Relaxed surfaces of ZnTa2O6 (C2)

Miller indices refer to the conventional cell with roughly a = 10.0 Å, b = 3.8 Å, c = 6.2 Å, beta = 114.0°. A slab's termination, or an adsorbate's site, needn't be the most stable one. Unless it was free, the lattice is the bulk crystal's, which may come from another functional.

A (001) slab (36 O, 12 Ta and 6 Zn atoms), relaxed in PBEsol with the first 24 atoms held:
54
Lattice="5.3196 0 0 -2.5413 7.1693 0 0 0 32.3891" pbc="T T F"
O 2.411 3.117 12.741
O -1.52 6.702 12.741
Zn 3.382 1.522 13.28
Zn -0.549 5.107 13.28
O -0.146 2.046 13.818
O 1.243 5.631 13.818
O 2.427 1.139 14.964
O -1.503 4.724 14.964
Ta 0.701 1.779 15.385
Ta 2.091 5.363 15.385
O 5.008 0.109 15.803
O 1.077 3.694 15.803
O 4.35 2.425 16.586
O 0.419 6.01 16.586
Ta 3.337 0.757 17.004
Ta -0.594 4.342 17.004
O 1.631 1.447 17.425
O 3.02 5.032 17.425
O 4.143 0.384 18.571
O 0.213 3.969 18.571
Zn 1.184 2.374 19.109
Zn 2.573 5.959 19.109
O 2.976 2.898 19.648
O -0.955 6.483 19.648
O 2.12 0.921 7.909
O -1.537 5.041 7.896
Zn -1.859 6.874 7.882
O 4.64 0.265 9.111
O 0.678 3.762 9.238
Ta 2.926 0.928 9.547
Ta -0.966 4.476 9.551
O 3.256 2.849 9.843
O -0.607 6.42 10.036
O 1.273 1.555 10.743
O 2.627 5.16 10.741
Ta 1.598 3.508 11.154
Ta -2.303 7.071 11.18
O 3.853 0.63 11.562
O -0.101 4.194 11.616
O 0.236 2.004 20.771
O 1.623 5.599 20.826
Ta 3.837 2.625 21.234
Ta -0.123 6.235 21.208
O 2.793 0.965 21.642
O -1.153 4.561 21.652
O -1.81 6.877 22.356
O 2.162 3.282 22.544
Ta 1.079 1.641 22.847
Ta 2.499 5.197 22.834
O -0.599 2.274 23.156
O 0.774 5.826 23.273
O 1.667 1.092 24.502
O 3.306 5.217 24.471
Zn -0.57 6.426 24.507

A (10-1) slab (24 O, 8 Ta and 4 Zn atoms), relaxed in PBEsol:
36
Lattice="3.8444 0 0 0 9.5493 0 0 0 26.4541" pbc="T T F"
O 0.045 8.225 7.454
O 1.93 0.595 7.845
O 0.131 5.434 8.063
Ta 3.813 0.549 8.321
O 0.026 2.327 8.804
Ta 0.046 7.066 8.864
Zn 0.791 3.956 8.959
O 1.969 7.019 9.446
O 3.835 9.111 9.912
O 1.933 4.342 10.47
O 0.045 6.373 10.955
O 2.015 1.524 11.244
Ta 1.969 6.411 11.49
Zn 3.16 0.017 11.691
Ta 1.974 3.173 11.955
O 2.018 8.065 12.191
O 0.049 3.156 12.467
O 1.936 5.192 12.945
O 0.014 0.429 13.509
O 1.971 2.465 13.987
O 0.096 7.105 14.263
Ta 0.052 2.448 14.499
Zn 1.238 5.604 14.763
Ta 0.047 8.759 14.964
O 0.093 4.097 15.21
O 1.967 8.797 15.499
O 0.011 1.279 15.984
O 1.913 6.059 16.542
O 0.047 8.151 17.008
Zn 2.714 1.665 17.495
Ta 1.968 8.104 17.59
O 1.948 3.294 17.65
Ta 1.891 5.071 18.134
O 2.054 0.187 18.391
O 0.008 5.025 18.609
O 1.967 6.945 19

A (001) slab (18 O, 6 Ta and 3 Zn atoms), relaxed in PBEsol:
27
Lattice="3.8444 0 0 -1.9222 4.9602 0 0 0 31.6059" pbc="T T F"
O 2.022 2.643 7.134
Ta 0.115 2.487 7.757
O 0.081 0.819 8.397
O 0.117 3.542 9.195
Zn 3.109 0.021 9.948
O 1.967 1.485 10.526
O 1.856 4.205 11.639
Ta 1.893 2.372 12.085
O -0.027 2.03 12.504
O 1.893 0.571 13.282
Ta -0.029 0.238 13.698
O 1.869 3.358 14.119
O 0.026 1.123 15.265
Zn 1.169 2.603 15.803
O 0.026 4.083 16.341
O 1.869 1.848 17.487
Ta 1.893 0.008 17.908
O 1.893 4.635 18.324
O -0.027 3.177 19.102
Ta 1.893 2.835 19.521
O 1.856 1.001 19.967
O 1.967 3.721 21.08
Zn 1.187 0.225 21.658
O 0.117 1.664 22.411
O 0.081 4.387 23.209
Ta 0.115 2.719 23.849
O 2.022 2.564 24.472

A (201) slab (24 O, 8 Ta and 4 Zn atoms), relaxed in PBEsol:
36
Lattice="3.8444 0 0 -1.9222 9.3556 0 0 0 27.6657" pbc="T T F"
O -0.039 2.92 7.397
O -0.039 7.272 8.498
O 3.809 0.101 8.907
Ta -0.035 2.286 8.995
O 1.887 1.7 9.128
Ta -0.03 8.93 9.26
Zn -0.002 5.759 9.587
O -0.01 3.913 10.054
O 1.892 6.218 10.509
O 0.005 8.599 11.017
O -0.07 1.631 11.441
O 1.898 3.883 12.137
Ta -0.03 3.318 12.195
Ta 1.905 6.009 12.333
Zn 3.131 0.044 12.36
O -0.025 5.539 12.409
O 1.866 7.716 13.153
O 1.939 0.794 13.676
O 0.017 3.085 13.989
O 1.866 5.519 14.512
Zn 1.209 3.835 15.306
Ta 1.905 7.227 15.332
O -0.025 7.696 15.257
Ta 1.892 0.561 15.471
O 1.898 9.352 15.529
O 1.853 2.248 16.225
O 0.005 4.636 16.649
O 1.892 7.017 17.157
O -0.01 9.322 17.612
Zn -0.002 7.476 18.079
Ta -0.03 4.306 18.406
O -0.036 2.18 18.537
Ta 1.888 1.594 18.671
O 1.887 3.778 18.759
O -0.039 5.963 19.168
O 1.883 0.959 20.269
